Relaxed crystal structures

Nb3TcH8 (Pm-3m), relaxed in r2SCAN:
{"group": "Pm-3m", "cell": {"a": 4.486}, "sites": [["Nb", "3c", 0, 0.5, 0.5], ["Tc", "1a", 0, 0, 0], ["H", "8g", 0.2389, 0.2389, 0.2389]]}

MgNb2H4 (R-3m), relaxed in r2SCAN:
{"group": "R-3m", "cell": {"a": 3.119, "c": 24.139}, "sites": [["Mg", "3a", 0, 0, 0], ["Nb", "6c", 0, 0, 0.2246], ["H", "6c", 0, 0, 0.1396], ["H", "6c", 0, 0, 0.3006]]}

Mg2IrH6 (Fm-3m), relaxed in r2SCAN:
{"group": "Fm-3m", "cell": {"a": 6.628}, "sites": [["Mg", "8c", 0.25, 0.25, 0.25], ["Ir", "4a", 0, 0, 0], ["H", "24e", 0.2575, 0, 0]]}

Mg2RhH7 (Fm-3m), relaxed in r2SCAN:
{"group": "Fm-3m", "cell": {"a": 6.617}, "sites": [["Mg", "8c", 0.25, 0.25, 0.25], ["Rh", "4a", 0, 0, 0], ["H", "4b", 0.5, 0.5, 0.5], ["H", "24e", 0.2545, 0, 0]]}

Mg2IrH7 (Fm-3m), relaxed in r2SCAN:
{"group": "Fm-3m", "cell": {"a": 6.65}, "sites": [["Mg", "8c", 0.25, 0.25, 0.25], ["Ir", "4a", 0, 0, 0], ["H", "4b", 0.5, 0.5, 0.5], ["H", "24e", 0.2552, 0, 0]]}

Mg2RhH7 (R-3m), relaxed in r2SCAN:
{"group": "R-3m", "cell": {"a": 4.567, "c": 16.642}, "sites": [["Rh", "3a", 0, 0, 0], ["Mg", "6c", 0, 0, 0.3932], ["H", "3b", 0, 0, 0.5], ["H", "18h", -0.1652, 0.1652, 0.0591]]}

Mg2CoH6 (Fm-3m), relaxed in PBE:
{"group": "Fm-3m", "cell": {"a": 6.385}, "sites": [["Mg", "8c", 0.25, 0.25, 0.25], ["Co", "4a", 0, 0, 0], ["H", "24e", 0.2472, 0, 0]]}

NaMgPdH6 (F-43m), relaxed in r2SCAN:
{"group": "F-43m", "cell": {"a": 6.793}, "sites": [["Na", "4c", 0.25, 0.25, 0.25], ["Mg", "4d", 0.75, 0.75, 0.75], ["Pd", "4a", 0, 0, 0], ["H", "24f", 0.2493, 0, 0]]}

SrMgRhH6 (F-43m), relaxed in r2SCAN:
{"group": "F-43m", "cell": {"a": 7.153}, "sites": [["Sr", "4c", 0.25, 0.25, 0.25], ["Mg", "4d", 0.75, 0.75, 0.75], ["Rh", "4a", 0, 0, 0], ["H", "24f", 0.2382, 0, 0]]}

PdCuH2 (R-3m), relaxed in r2SCAN:
{"group": "R-3m", "cell": {"a": 2.889, "c": 13.28}, "sites": [["Pd", "3a", 0, 0, 0], ["Cu", "3b", 0, 0, 0.5], ["H", "6c", 0, 0, 0.2534]]}

Mg2RhH6 (Fm-3m), relaxed in PBE:
{"group": "Fm-3m", "cell": {"a": 6.615}, "sites": [["Mg", "8c", 0.25, 0.25, 0.25], ["Rh", "4a", 0, 0, 0], ["H", "24e", 0.2583, 0, 0]]}

Mg2RhH6 (I4/m), relaxed in r2SCAN:
{"group": "I4/m", "cell": {"a": 4.67, "c": 6.576}, "sites": [["Rh", "2a", 0, 0, 0], ["Mg", "4d", 0, 0.5, 0.25], ["H", "4e", 0, 0, 0.2582], ["H", "8h", 0.2325, 0.278, 0]]}
